Relaxed structures from a DFT study of these cases:
- a bilayer of MoSSe (Se-Mo-S from the bottom) on MoSSe (S-Mo-Se from the bottom) in AbA BcB stacking; sites lettered from the bottom, anions in capitals
- a bilayer of MoSSe (Se-Mo-S from the bottom) on MoSSe (S-Mo-Se from the bottom) midway between AbA BcB and AbA CaC stacking; sites lettered from the bottom, anions in capitals

They can include metastable forms, forms that only their symmetry keeps from distorting, and reference structures, such as a clean host or a free molecule. Many lattices were held, and may come from another functional.

A free-standing sheet (2 Mo, 2 S and 2 Se atoms), relaxed in r2SCAN+rVV10:
6
Lattice="2.802 -1.6178 0 2.802 1.6178 0 0 0 24" pbc="T T F"
S 0 0 7.123
Mo 1.868 0 8.649
Se 0 0 10.344
Se 1.868 0 13.656
Mo 3.736 0 15.351
S 1.868 0 16.877

A free-standing sheet (2 Mo, 2 S and 2 Se atoms), relaxed in r2SCAN+rVV10 with the layers' lateral shift held:
6
Lattice="2.802 -1.6178 0 2.802 1.6178 0 0 0 24" pbc="T T F"
S 0 0 7.072
Mo 1.868 0 8.598
Se 0 0 10.293
Se 2.802 0 13.707
Mo 4.67 0 15.402
S 2.802 0 16.928

A free-standing sheet (2 Mo, 2 S and 2 Se atoms), relaxed in rev-vdW-DF2:
6
Lattice="2.7953 -1.6139 0 2.7953 1.6139 0 0 0 24" pbc="T T F"
S 0 0 7.142
Mo 1.864 0 8.679
Se 0 0 10.394
Se 1.864 0 13.606
Mo 3.727 0 15.32
S 1.864 0 16.858

A free-standing sheet (2 Mo, 2 S and 2 Se atoms), relaxed in rev-vdW-DF2 with the layers' lateral shift held:
6
Lattice="2.7953 -1.6139 0 2.7953 1.6139 0 0 0 24" pbc="T T F"
S 0 0 7.086
Mo 1.864 0 8.623
Se 0 0 10.338
Se 2.796 0 13.662
Mo 4.659 0 15.377
S 2.795 0 16.914

A free-standing sheet (2 Mo, 2 S and 2 Se atoms), relaxed in LDA:
6
Lattice="2.7553 -1.5908 0 2.7553 1.5908 0 0 0 24" pbc="T T F"
S 0 0 7.226
Mo 1.837 0 8.748
Se 0 0 10.448
Se 1.837 0 13.553
Mo 3.674 0 15.251
S 1.837 0 16.774

A free-standing sheet (2 Mo, 2 S and 2 Se atoms), relaxed in LDA with the layers' lateral shift held:
6
Lattice="2.7553 -1.5908 0 2.7553 1.5908 0 0 0 24" pbc="T T F"
S 0 0 7.153
Mo 1.837 0 8.675
Se 0.001 0 10.374
Se 2.756 0 13.626
Mo 4.592 0 15.325
S 2.755 0 16.847
